Relaxed crystal structures

CoMoTeO6 (P21212), relaxed in PBE:
{"group": "P2_12_12", "cell": {"a": 5.077, "b": 5.312, "c": 9.367}, "sites": [["Co", "2a", 0, 0, 0.0267], ["Mo", "2b", 0, 0.5, 0.7029], ["Te", "2b", 0, 0.5, 0.2339], ["O", "4c", 0.1571, 0.711, 0.5928], ["O", "4c", 0.2199, 0.3205, 0.0992], ["O", "4c", 0.2413, 0.8202, 0.1975]]}

Na4CoO4 (P-421c), relaxed in PBE:
{"group": "P-42_1c", "cell": {"a": 6.6, "c": 5.666}, "sites": [["Co", "2a", 0, 0, 0], ["O", "8e", 0.0733, 0.2185, 0.1795], ["Na", "8e", 0.4012, 0.2033, 0.9652]]}

Cs2CoSiO4 (I-4), relaxed in PBE:
{"group": "I-4", "cell": {"a": 5.895, "c": 8.072}, "sites": [["Co", "2a", 0, 0, 0], ["Si", "2c", 0, 0.5, 0.25], ["Cs", "2b", 0, 0, 0.5], ["Cs", "2d", 0, 0.5, 0.75], ["O", "8g", 0.0584, 0.2766, 0.133]]}

Cs4CoO4 (P-421c), relaxed in PBE:
{"group": "P-42_1c", "cell": {"a": 8.08, "c": 7.77}, "sites": [["Co", "2a", 0, 0, 0], ["O", "8e", 0.0709, 0.177, 0.1289], ["Cs", "8e", 0.3721, 0.2102, 0.909]]}

K3CoO2 (P42/mnm), relaxed in PBE:
{"group": "P4_2/mnm", "cell": {"a": 6.088, "c": 7.238}, "sites": [["Co", "2a", 0, 0, 0], ["K", "2b", 0, 0, 0.5], ["K", "4d", 0, 0.5, 0.25], ["O", "4f", 0.2026, 0.2026, 0]]}

Cs4CoO4 (I-4), relaxed in PBE:
{"group": "I-4", "cell": {"a": 8.525, "c": 6.653}, "sites": [["Co", "2a", 0, 0, 0], ["O", "8g", 0.0431, 0.1747, 0.1507], ["Cs", "8g", 0.3668, 0.2034, 1.0266]]}

Cs5CoO4 (I-4), relaxed in PBE:
{"group": "I-4", "cell": {"a": 10.232, "c": 7.078}, "sites": [["Co", "2a", 0, 0, 0], ["Cs", "2b", 0, 0, 0.5], ["O", "8g", 0.0615, 0.1382, 0.1453], ["Cs", "8g", 0.301, 0.1418, 0.9576]]}

Cs4CoO4 (I-42m), relaxed in PBE:
{"group": "I-42m", "cell": {"a": 7.048, "c": 11.938}, "sites": [["Co", "2a", 0, 0, 0], ["Cs", "4c", 0, 0.5, 0], ["Cs", "4e", 0, 0, 0.2847], ["O", "8i", 0.1481, 0.1481, 0.0912]]}
